Relaxed structures from a DFT study of O on Te's site at the intrinsic stacking fault on (111) in ZnTe (F-43m)

They can include metastable forms and reference structures, such as a clean host or a free molecule. Learned potentials proposed many of the starting structures, and made any amorphous part.

A guest at one site (OTe95Zn96), relaxed in r2SCAN:
192
Lattice="12.9704 -7.4884 0 0 14.9769 0 0 0 28.2747" pbc="T T T"
Zn 10.823 -3.752 0.033
Zn 0 0.004 0.009
Zn 4.317 0.004 0.008
Zn 2.159 3.743 0.009
Zn 6.465 3.736 0.033
Zn 2.159 11.255 0.033
Te 6.493 -3.746 2.643
Te 8.652 -0.006 2.643
Te 10.797 3.743 2.643
Te 0 7.499 2.643
Te 4.319 7.499 2.643
Te 8.638 7.483 2.643
Te 10.844 -3.764 2.694
Te 0 0.002 2.666
Te 4.32 0.002 2.666
Te 2.16 3.744 2.666
Te 6.446 3.724 2.694
Te 2.16 11.277 2.694
Zn 6.489 -1.25 3.53
Zn 10.817 -1.25 3.533
Zn 8.637 2.49 3.533
Zn 12.966 2.508 3.533
Zn 2.16 6.249 3.531
Zn 6.473 6.238 3.533
Zn 10.801 6.238 3.531
Zn 4.324 9.996 3.533
Zn 8.653 9.979 3.533
Zn 2.16 -1.193 3.615
Zn 0.045 2.47 3.615
Zn 4.275 2.471 3.615
Te 6.477 -1.243 6.172
Te 10.817 -1.25 6.181
Te 8.64 2.49 6.181
Te 12.967 2.506 6.18
Te 2.161 6.231 6.172
Te 6.476 6.239 6.18
Te 10.816 6.246 6.172
Te 4.325 9.994 6.181
Te 8.653 9.979 6.18
Te 2.161 -1.148 6.298
Te 0.085 2.447 6.298
Te 4.237 2.447 6.298
Zn 8.64 -2.492 7.035
Zn 8.653 4.997 7.035
Zn 2.161 8.729 7.035
Zn 10.823 -6.227 7.063
Zn 12.966 -2.514 7.063
Zn 10.808 1.248 7.067
Zn 6.471 1.261 7.061
Zn 4.327 4.975 7.062
Zn 6.485 8.737 7.067
Zn 0.017 12.487 7.062
Zn 4.305 12.487 7.061
Zn 2.162 1.249 7.614
Te 10.955 -6.248 9.698
Te 8.633 -2.488 9.68
Te 4.255 -2.365 9.697
O 2.162 1.248 9.705
Te 6.338 1.242 9.697
Te 10.808 1.248 9.712
Te 0.079 4.869 9.698
Te 4.244 4.869 9.698
Te 8.66 5 9.68
Te 2.162 8.722 9.68
Te 6.485 8.737 9.712
Te 0.067 12.612 9.698
Zn 0.449 0.26 10.401
Zn 3.874 0.26 10.401
Zn 2.161 3.226 10.401
Zn 10.809 -3.744 10.538
Zn 6.485 3.745 10.538
Zn 2.161 11.233 10.538
Zn 6.436 -3.688 10.567
Zn 8.574 0.015 10.567
Zn 10.858 3.799 10.567
Zn 0.023 7.419 10.567
Zn 4.301 7.419 10.567
Zn 8.719 7.503 10.567
Te 0.075 0.045 13.109
Te 4.244 0.046 13.11
Te 2.161 3.656 13.109
Te 6.466 -3.731 13.22
Te 10.794 -3.735 13.201
Te 8.626 0.01 13.22
Te 6.498 3.753 13.201
Te 10.826 3.757 13.22
Te 0 7.467 13.22
Te 4.321 7.467 13.22
Te 8.666 7.499 13.22
Te 2.161 11.217 13.201
Zn 10.858 -6.238 14.059
Zn 4.296 -2.452 14.058
Zn 8.635 -2.489 14.109
Zn 6.433 1.25 14.058
Zn 10.807 1.249 14.102
Zn 0.023 4.949 14.059
Zn 4.298 4.949 14.059
Zn 8.657 4.999 14.109
Zn 2.161 8.725 14.109
Zn 6.484 8.737 14.102
Zn 0.025 12.524 14.059
Zn 2.159 1.249 14.195
Te 10.822 -6.246 16.732
Te 4.32 -2.477 16.731
Te 6.467 1.242 16.731
Te 0.012 4.984 16.732
Te 4.307 4.984 16.731
Te -0.001 12.5 16.732
Te 8.648 -2.497 16.764
Te 2.159 1.25 16.819
Te 10.806 1.25 16.761
Te 8.64 4.992 16.764
Te 2.159 8.743 16.764
Te 6.483 8.738 16.761
Zn 10.821 -3.751 17.633
Zn 6.474 -3.735 17.641
Zn 8.634 0.005 17.641
Zn 6.468 3.737 17.633
Zn 10.814 3.753 17.642
Zn 0 7.48 17.641
Zn 4.319 7.48 17.641
Zn 8.655 7.494 17.642
Zn 2.16 11.252 17.633
Zn 4.33 -0.003 17.673
Zn 2.159 3.756 17.672
Zn 12.96 7.486 17.672
Te 6.479 -3.74 20.296
Te 10.809 -3.744 20.288
Te 4.325 0 20.319
Te 8.64 0.003 20.296
Te 12.968 -0.001 20.296
Te 6.478 3.744 20.288
Te 10.808 3.749 20.296
Te 2.158 3.752 20.318
Te 4.319 7.488 20.296
Te 8.647 7.492 20.296
Te 12.962 7.488 20.318
Te 2.158 11.239 20.288
Zn 8.645 -4.988 21.182
Zn 12.964 -4.988 21.197
Zn 6.487 -1.249 21.203
Zn 10.804 -1.248 21.182
Zn 4.323 2.5 21.197
Zn 8.642 2.5 21.182
Zn 2.158 6.249 21.203
Zn 6.483 6.241 21.182
Zn 10.8 6.239 21.203
Zn -0.001 9.987 21.182
Zn 4.318 9.987 21.182
Zn 2.158 13.728 21.197
Te 8.646 -4.99 23.837
Te 12.966 -4.989 23.849
Te 2.158 -1.247 23.849
Te 10.807 -1.248 23.837
Te 4.321 2.499 23.849
Te 8.641 2.498 23.837
Te 12.968 2.501 23.837
Te 6.48 6.241 23.837
Te 4.319 9.99 23.837
Te 6.488 -1.249 23.856
Te 2.158 6.25 23.856
Te 10.799 6.239 23.856
Zn 10.804 -6.238 24.739
Zn 4.321 -2.494 24.739
Zn 8.653 -2.499 24.742
Zn 12.966 -2.493 24.739
Zn 2.158 1.25 24.735
Zn 6.482 1.25 24.739
Zn 10.805 1.251 24.723
Zn 4.32 4.996 24.739
Zn 8.634 4.989 24.742
Zn 12.966 4.994 24.739
Zn 2.158 8.75 24.742
Zn 6.481 8.739 24.723
Te 4.322 -2.492 27.393
Te 8.661 -2.504 27.396
Te 6.481 1.248 27.393
Te 2.158 1.25 27.388
Te 10.805 1.25 27.374
Te -0.001 4.995 27.393
Te 4.318 4.995 27.393
Te 8.626 4.984 27.396
Te 12.966 4.996 27.393
Te 6.482 8.738 27.374
Te 10.806 8.736 27.393
Te 2.159 8.759 27.396
Zn 6.488 -3.744 28.269
Zn 8.648 -0.002 28.269
Zn 12.969 0.008 28.269
Zn 10.799 3.745 28.269
Zn 4.319 7.497 28.269
Zn 8.639 7.486 28.269

A guest at one site (OTe95Zn96), relaxed in r2SCAN:
192
Lattice="12.9704 -7.4884 0 0 14.9769 0 0 0 28.2747" pbc="T T T"
Zn 10.825 -3.72 0.034
Zn 4.335 -0.025 0.034
Zn 8.647 0.001 0.011
Zn 10.781 3.748 0.034
Zn 2.146 3.768 0.034
Zn 4.324 7.489 0.012
Zn 8.635 7.464 0.034
Zn 2.19 11.236 0.034
Te 6.47 -3.734 2.634
Te 6.501 3.754 2.634
Te 0 7.472 2.634
Te 10.908 -3.887 2.657
Te 4.149 -0.012 2.657
Te 8.647 0.001 2.651
Te 2.063 3.601 2.657
Te 10.884 3.904 2.657
Te 4.324 7.489 2.651
Te 8.822 7.476 2.657
Te 2.086 11.392 2.657
O 0 0.001 3.123
Zn 8.651 -4.993 3.481
Zn 10.825 -1.336 3.496
Zn 6.4 -1.217 3.496
Zn 1.662 -0.958 3.483
Zn 0 1.92 3.483
Zn 4.32 2.495 3.481
Zn 8.716 2.556 3.496
Zn 2.145 6.153 3.496
Zn 6.571 6.272 3.496
Zn 11.309 6.53 3.483
Zn 0 9.991 3.481
Zn 4.255 10.044 3.496
Te 8.654 -4.995 6.143
Te 10.807 -1.262 6.143
Te 2.119 -1.222 6.124
Te 6.473 -1.238 6.143
Te 0 2.448 6.124
Te 4.316 2.493 6.144
Te 8.661 2.503 6.143
Te 2.164 6.227 6.143
Te 6.497 6.251 6.143
Te 10.851 6.266 6.124
Te 0 9.994 6.143
Te 4.309 9.991 6.143
Zn 4.294 -2.478 6.991
Zn 8.636 -2.503 7.02
Zn 10.821 1.244 7.02
Zn 6.484 1.262 7.02
Zn 0 4.959 6.991
Zn 4.334 4.986 7.02
Zn 8.677 5.011 6.991
Zn 2.15 8.732 7.02
Zn 6.487 8.751 7.02
Zn 10.819 -6.245 7.061
Zn 2.152 1.243 7.061
Zn 0 12.494 7.06
Te 10.806 -6.238 9.699
Te 4.311 -2.488 9.653
Te 8.642 -2.494 9.671
Te 10.81 1.244 9.671
Te 2.165 1.251 9.699
Te 6.489 1.253 9.671
Te 0 4.979 9.653
Te 4.328 4.994 9.671
Te 8.659 5 9.653
Te 2.16 8.733 9.671
Te 6.482 8.741 9.671
Te 0 12.478 9.699
Zn 6.474 -3.737 10.551
Zn 10.807 -3.738 10.565
Zn 0 0.001 10.576
Zn 4.329 0 10.565
Zn 8.647 0.001 10.559
Zn 10.805 3.741 10.565
Zn 2.163 3.751 10.565
Zn 6.497 3.752 10.551
Zn 0 7.476 10.551
Zn 4.323 7.489 10.559
Zn 8.641 7.488 10.565
Zn 2.166 11.229 10.565
Te 6.482 -3.742 13.214
Te 10.808 -3.741 13.224
Te 0 0.001 13.234
Te 4.326 0 13.224
Te 8.647 0.001 13.22
Te 2.162 3.748 13.224
Te 6.488 3.747 13.215
Te 10.806 3.743 13.224
Te 0 7.485 13.215
Te 4.323 7.489 13.22
Te 8.644 7.488 13.224
Te 2.164 11.231 13.224
Zn 10.805 -6.238 14.115
Zn 4.324 -2.496 14.117
Zn 8.643 -2.495 14.112
Zn 10.81 1.245 14.112
Zn 2.165 1.25 14.115
Zn 6.487 1.251 14.112
Zn 0 4.994 14.117
Zn 4.327 4.993 14.112
Zn 8.646 4.992 14.117
Zn 2.16 8.734 14.112
Zn 6.483 8.74 14.112
Zn 0 12.478 14.115
Te 10.807 -6.239 16.774
Te 4.323 -2.495 16.775
Te 8.645 -2.495 16.772
Te 2.164 1.25 16.775
Te 10.81 1.246 16.772
Te 6.487 1.25 16.772
Te 0 4.992 16.775
Te 4.326 4.993 16.772
Te 8.648 4.993 16.775
Te 2.161 8.735 16.772
Te 6.484 8.739 16.772
Te 0 12.479 16.774
Zn 6.484 -3.743 17.662
Zn 10.807 -3.742 17.661
Zn 0 0 17.656
Zn 4.326 0.002 17.661
Zn 8.647 0 17.66
Zn 2.164 3.746 17.661
Zn 6.487 3.745 17.662
Zn 10.809 3.742 17.661
Zn 0 7.488 17.662
Zn 4.324 7.489 17.66
Zn 8.645 7.49 17.661
Zn 2.162 11.231 17.66
Te 6.483 -3.743 20.311
Te 10.807 -3.741 20.311
Te 0 0 20.306
Te 4.327 0.001 20.311
Te 8.647 0 20.31
Te 2.164 3.747 20.311
Te 6.487 3.746 20.311
Te 10.807 3.742 20.311
Te 0 7.486 20.311
Te 4.323 7.489 20.31
Te 8.644 7.489 20.311
Te 2.163 11.23 20.311
Zn 8.644 -4.99 21.19
Zn 2.163 -1.248 21.184
Zn 6.488 -1.248 21.199
Zn 10.807 -1.245 21.199
Zn 0 2.498 21.184
Zn 4.326 2.498 21.19
Zn 8.646 2.494 21.199
Zn 2.163 6.243 21.199
Zn 6.483 6.241 21.199
Zn 10.808 6.24 21.184
Zn 0 9.982 21.19
Zn 4.325 9.983 21.199
Te 8.638 -4.986 23.842
Te 2.165 -1.25 23.836
Te 0 2.501 23.836
Te 4.333 2.502 23.841
Te 10.805 6.239 23.836
Te 0 9.974 23.842
Te 6.49 -1.25 23.85
Te 10.808 -1.242 23.85
Te 8.643 2.493 23.85
Te 2.162 6.246 23.85
Te 6.48 6.239 23.85
Te 4.328 9.982 23.85
Zn 10.8 -6.234 24.694
Zn 4.328 -2.498 24.728
Zn 8.654 -2.494 24.746
Zn 6.483 1.242 24.746
Zn 2.171 1.254 24.694
Zn 10.804 1.254 24.745
Zn 0 4.998 24.728
Zn 4.317 4.995 24.745
Zn 8.643 4.99 24.728
Zn 2.167 8.742 24.746
Zn 6.487 8.73 24.746
Zn 0 12.471 24.694
Te 10.768 -6.216 27.36
Te 4.33 -2.499 27.375
Te 8.658 -2.498 27.395
Te 6.477 1.241 27.395
Te 2.203 1.272 27.36
Te 10.806 1.26 27.395
Te 0 5 27.375
Te 4.313 4.99 27.395
Te 8.641 4.99 27.375
Te 2.165 8.748 27.395
Te 6.493 8.729 27.395
Te 0 12.434 27.36
Zn 0 0.001 27.742
Zn 6.49 -3.746 28.271
Zn 6.481 3.742 28.27
Zn 0 7.495 28.271

A guest at one site (OTe95Zn96), relaxed in r2SCAN:
192
Lattice="12.9704 -7.4884 0 0 14.9769 0 0 0 28.2747" pbc="T T T"
Zn 10.813 -3.763 0.005
Zn 2.147 11.248 0.005
Zn 0.156 0.092 0.535
O 0.42 0.244 2.46
Te 10.919 -3.887 2.64
Te 8.647 -0.065 2.634
Te 4.274 0.015 2.615
Te 12.957 -0.005 2.626
Te 2.148 3.696 2.615
Te 10.804 3.686 2.613
Te 6.495 3.752 2.63
Te 4.266 7.523 2.634
Te 8.592 7.516 2.613
Te 6.473 11.225 2.626
Te 2.091 11.402 2.64
Zn 1.804 -0.878 3.248
Zn 0.141 2.004 3.248
Zn 8.669 -4.951 3.514
Zn 6.429 -1.256 3.501
Zn 10.836 -1.349 3.497
Zn 8.624 2.433 3.512
Zn 4.331 2.502 3.486
Zn 2.125 6.198 3.502
Zn 6.418 6.254 3.512
Zn 0.045 9.985 3.514
Zn 4.248 10.061 3.497
Zn 10.356 5.981 3.685
Te 12.962 -5.089 5.984
Te 2.073 13.772 5.984
Te 6.446 -1.253 6.147
Te 10.788 -1.285 6.143
Te 4.294 2.48 6.146
Te 2.137 6.211 6.147
Te 4.28 9.987 6.143
Te 8.626 2.473 6.159
Te 12.951 2.477 6.156
Te 6.453 6.236 6.159
Te 10.786 6.229 6.207
Te 8.619 9.979 6.156
Zn 12.949 -2.591 6.95
Zn 4.229 12.512 6.95
Zn 10.81 -6.205 7.016
Zn 8.61 -2.501 7.036
Zn 2.115 1.222 7.023
Zn 6.447 1.24 7.038
Zn 10.792 1.216 7.031
Zn 4.296 4.965 7.038
Zn 2.138 8.709 7.036
Zn 6.447 8.74 7.031
Zn 0.03 12.466 7.016
Zn 8.596 4.964 7.058
Te 12.95 -2.538 9.624
Te 4.276 12.485 9.624
Te 8.623 -2.503 9.682
Te 2.141 1.237 9.668
Te 6.464 1.237 9.686
Te 10.793 1.229 9.678
Te 4.303 4.98 9.686
Te 8.624 4.98 9.696
Te 12.956 4.987 9.665
Te 2.143 8.72 9.682
Te 6.46 8.734 9.678
Te 10.796 8.728 9.665
Zn 12.954 -0.041 10.545
Zn 6.441 11.24 10.545
Zn 10.792 -3.754 10.564
Zn 4.298 -0.015 10.565
Zn 8.627 -0.009 10.575
Zn 2.136 3.731 10.565
Zn 6.459 3.73 10.583
Zn 10.8 3.73 10.562
Zn 4.305 7.476 10.575
Zn 8.63 7.489 10.562
Zn 12.957 7.481 10.567
Zn 2.144 11.224 10.564
Te 10.798 -3.749 13.224
Te 4.31 -0.009 13.225
Te 8.636 -0.005 13.232
Te 12.96 -0.017 13.211
Te 2.146 3.737 13.226
Te 6.474 3.738 13.238
Te 10.801 3.738 13.223
Te 4.314 7.482 13.232
Te 8.637 7.485 13.223
Te 12.959 7.482 13.226
Te 2.152 11.226 13.223
Te 6.465 11.232 13.211
Zn 8.632 -2.505 14.117
Zn 12.959 -2.503 14.131
Zn 2.151 1.242 14.124
Zn 6.471 1.239 14.127
Zn 10.805 1.24 14.119
Zn 4.308 4.985 14.127
Zn 8.64 4.988 14.126
Zn 12.962 4.986 14.123
Zn 2.146 8.728 14.117
Zn 6.476 8.738 14.119
Zn 10.799 8.733 14.123
Zn 4.312 12.474 14.131
Te 10.809 -6.24 16.781
Te 8.645 -2.5 16.777
Te 12.967 -2.492 16.79
Te 2.16 1.247 16.783
Te 6.481 1.244 16.784
Te 10.809 1.25 16.779
Te 4.318 4.99 16.783
Te 8.646 4.992 16.785
Te 2.157 8.737 16.777
Te 6.486 8.736 16.779
Te 0 12.481 16.781
Te 4.326 12.476 16.79
Zn 6.491 -3.749 17.684
Zn 10.807 -3.745 17.677
Zn 0 0 17.676
Zn 4.32 -0.003 17.68
Zn 8.647 -0.003 17.667
Zn 2.158 3.743 17.68
Zn 6.481 3.742 17.673
Zn 10.811 3.746 17.677
Zn -0.001 7.496 17.684
Zn 4.321 7.49 17.667
Zn 8.649 7.49 17.677
Zn 2.16 11.232 17.677
Te 6.508 -3.75 20.335
Te 10.817 -3.739 20.328
Te 0.008 0.005 20.326
Te 4.328 0 20.329
Te 8.654 0.003 20.315
Te 2.164 3.748 20.329
Te 6.485 3.744 20.322
Te 10.818 3.754 20.327
Te 0.006 7.512 20.335
Te 4.329 7.494 20.315
Te 8.66 7.492 20.327
Te 2.17 11.238 20.328
Zn 8.673 -4.997 21.243
Zn 2.165 -1.245 21.221
Zn 6.495 -1.248 21.206
Zn 10.818 -1.239 21.207
Zn 0.004 2.498 21.221
Zn 4.324 2.497 21.22
Zn 8.654 2.501 21.197
Zn 2.166 6.249 21.207
Zn 6.492 6.245 21.197
Zn 10.822 6.248 21.224
Zn 0.009 10.01 21.243
Zn 4.336 9.989 21.207
Te 8.661 2.504 23.844
Te 6.498 6.25 23.844
Te 8.702 -5.006 23.902
Te 2.174 -1.239 23.873
Te 6.504 -1.247 23.854
Te 10.825 -1.234 23.855
Te 0.013 2.503 23.873
Te 4.323 2.497 23.873
Te 2.171 6.257 23.855
Te 10.829 6.253 23.88
Te 0.015 10.041 23.902
Te 4.344 9.993 23.854
Zn 4.341 -2.489 24.747
Zn 8.669 -2.493 24.74
Zn 6.501 1.254 24.728
Zn 10.827 1.264 24.736
Zn 0.014 5.005 24.747
Zn 4.336 5.004 24.728
Zn 8.658 5 24.726
Zn 6.508 8.746 24.736
Zn 2.174 8.756 24.74
Zn 10.871 -6.256 24.843
Zn 2.158 1.247 24.778
Zn 0.017 12.545 24.843
Te 4.327 -2.482 27.389
Te 8.672 -2.493 27.387
Te 2.167 1.252 27.433
Te 6.519 1.259 27.374
Te 10.833 1.27 27.384
Te 0.013 4.991 27.389
Te 4.348 5.018 27.374
Te 8.66 5.001 27.373
Te 6.515 8.748 27.384
Te 2.176 8.759 27.387
Te 10.942 -6.288 27.521
Te 0.024 12.622 27.521
Zn 10.845 3.782 28.222
Zn 8.697 7.503 28.222
Zn 6.494 -3.724 28.251
Zn 4.354 0.032 28.254
Zn 8.673 0.007 28.262
Zn 2.204 3.757 28.254
Zn 6.497 3.752 28.255
Zn 0.021 7.488 28.251
Zn 4.342 7.51 28.262

A guest at one site (OTe95Zn96), relaxed in r2SCAN:
192
Lattice="12.9704 -7.4884 0 0 14.9769 0 0 0 28.2747" pbc="T T T"
Zn 10.803 -3.765 0.002
Zn 4.31 0.012 0.002
Zn 8.647 -0.002 0.002
Zn 2.167 3.724 0.002
Zn 10.828 3.747 0.002
Zn 4.324 7.487 0.002
Zn 8.66 7.501 0.002
Zn 2.143 11.235 0.002
Zn 0 14.975 0.544
Te 10.885 -3.87 2.638
Te 4.178 -0.007 2.638
Te 8.647 -0.002 2.647
Te 2.085 3.619 2.638
Te 6.497 3.749 2.629
Te 10.877 3.87 2.638
Te 0 7.472 2.629
Te 4.324 7.486 2.647
Te 8.792 7.481 2.638
Te 6.473 11.238 2.629
Te 2.094 11.358 2.638
O 0 14.975 2.633
Zn 0 1.975 3.327
Zn 11.258 6.498 3.327
Zn 1.713 13.986 3.327
Zn 10.828 -1.321 3.499
Zn 6.414 -1.231 3.499
Zn 4.322 2.493 3.487
Zn 8.699 2.546 3.5
Zn 2.143 6.167 3.499
Zn 6.556 6.257 3.499
Zn 0 9.984 3.487
Zn 4.272 10.034 3.499
Zn 8.649 9.981 3.487
Te 0 2.409 6.021
Te 10.882 6.281 6.021
Te 2.088 13.769 6.021
Te 10.804 -1.27 6.143
Te 6.47 -1.236 6.143
Te 4.32 2.492 6.144
Te 8.666 2.5 6.143
Te 2.166 6.218 6.143
Te 6.5 6.252 6.143
Te 0 9.987 6.144
Te 4.304 9.989 6.143
Te 8.65 9.981 6.144
Zn 8.631 -2.505 7.026
Zn 2.146 1.237 7.023
Zn 10.823 1.236 7.026
Zn 6.487 1.263 7.026
Zn 0 4.927 6.951
Zn 4.339 4.983 7.026
Zn 8.702 5.022 6.951
Zn 2.147 8.724 7.026
Zn 10.825 8.725 7.023
Zn 6.484 8.752 7.026
Zn 0 12.498 7.023
Zn 4.269 12.51 6.951
Te 0 4.959 9.624
Te 8.674 5.006 9.624
Te 4.297 12.494 9.624
Te 8.64 -2.497 9.675
Te 2.159 1.245 9.667
Te 10.811 1.239 9.675
Te 6.49 1.252 9.675
Te 4.331 4.992 9.675
Te 2.159 8.728 9.675
Te 6.48 8.74 9.675
Te 10.811 8.733 9.667
Te 0 12.482 9.667
Zn 6.51 3.756 10.543
Zn 0 7.458 10.543
Zn 6.461 11.245 10.543
Zn 10.808 -3.748 10.558
Zn 4.322 -0.001 10.558
Zn 8.647 -0.002 10.567
Zn 2.162 3.741 10.558
Zn 10.81 3.743 10.557
Zn 4.324 7.487 10.567
Zn 8.648 7.488 10.557
Zn 2.16 11.231 10.557
Zn 0 14.975 10.567
Te 10.809 -3.745 13.22
Te 4.323 -0.003 13.22
Te 8.647 -0.002 13.227
Te 2.161 3.743 13.22
Te 6.494 3.748 13.211
Te 10.808 3.743 13.22
Te 0 7.477 13.211
Te 4.323 7.487 13.227
Te 8.647 7.486 13.22
Te 2.162 11.232 13.22
Te 6.476 11.236 13.211
Te 0 14.975 13.227
Zn 8.643 -2.501 14.116
Zn 2.163 1.247 14.12
Zn 10.813 1.245 14.116
Zn 6.484 1.252 14.116
Zn 0 4.989 14.129
Zn 4.327 4.987 14.116
Zn 8.648 4.992 14.129
Zn 2.157 8.733 14.116
Zn 6.486 8.74 14.116
Zn 10.807 8.736 14.12
Zn 0 12.477 14.12
Zn 4.322 12.48 14.129
Te 10.809 -6.242 16.781
Te 4.327 -2.499 16.79
Te 8.648 -2.5 16.777
Te 2.162 1.247 16.781
Te 6.483 1.247 16.778
Te 10.81 1.249 16.777
Te 0 4.995 16.79
Te 4.323 4.988 16.777
Te 8.644 4.989 16.79
Te 2.16 8.737 16.777
Te 6.488 8.736 16.777
Te 0 12.479 16.781
Zn 6.492 -3.749 17.683
Zn 10.809 -3.747 17.679
Zn 0 -0.001 17.674
Zn 4.323 0 17.679
Zn 8.647 -0.001 17.666
Zn 2.162 3.742 17.679
Zn 6.479 3.739 17.683
Zn 10.81 3.743 17.679
Zn 0 7.495 17.683
Zn 4.324 7.487 17.666
Zn 8.648 7.488 17.679
Zn 2.161 11.232 17.679
Te 6.501 -3.755 20.336
Te 10.811 -3.746 20.332
Te 4.322 -0.004 20.332
Te 8.647 -0.002 20.316
Te 2.159 3.742 20.332
Te 6.47 3.734 20.336
Te 10.808 3.745 20.332
Te 0 7.505 20.336
Te 4.323 7.487 20.316
Te 8.649 7.485 20.332
Te 2.163 11.234 20.332
Te 0 14.975 20.327
Zn 8.664 -5.003 21.245
Zn 6.489 -1.253 21.209
Zn 2.159 -1.248 21.223
Zn 10.81 -1.245 21.209
Zn 0 2.491 21.223
Zn 4.307 2.485 21.245
Zn 8.642 2.494 21.209
Zn 2.16 6.244 21.209
Zn 6.482 6.235 21.209
Zn 10.812 6.241 21.223
Zn 0 10.002 21.245
Zn 4.329 9.982 21.209
Te 6.491 -1.256 23.858
Te 10.811 -1.241 23.858
Te 0 2.493 23.88
Te 4.287 2.474 23.906
Te 8.639 2.492 23.858
Te 2.159 6.247 23.858
Te 6.479 6.232 23.858
Te 10.81 6.239 23.88
Te 0 10.025 23.906
Te 4.332 9.981 23.858
Te 8.683 9.962 23.906
Te 2.161 13.728 23.88
Zn 8.656 -2.501 24.747
Zn 6.478 1.241 24.747
Zn 10.808 1.256 24.747
Zn 0 4.998 24.748
Zn 4.315 4.987 24.747
Zn 8.641 4.987 24.748
Zn 2.163 8.744 24.747
Zn 6.493 8.729 24.747
Zn 4.33 12.475 24.748
Zn 2.116 1.22 24.827
Zn 10.855 8.708 24.827
Zn 0 12.532 24.827
Te 8.654 -2.501 27.394
Te 6.479 1.241 27.394
Te 10.808 1.254 27.394
Te 0 4.982 27.39
Te 4.316 4.987 27.394
Te 8.655 4.995 27.39
Te 2.163 8.743 27.394
Te 6.492 8.73 27.394
Te 4.316 12.483 27.391
Te 2.077 1.197 27.51
Te 10.893 8.686 27.51
Te 0 12.576 27.51
Zn 6.491 3.746 28.256
Zn 0 7.48 28.256
Zn 6.479 11.234 28.256
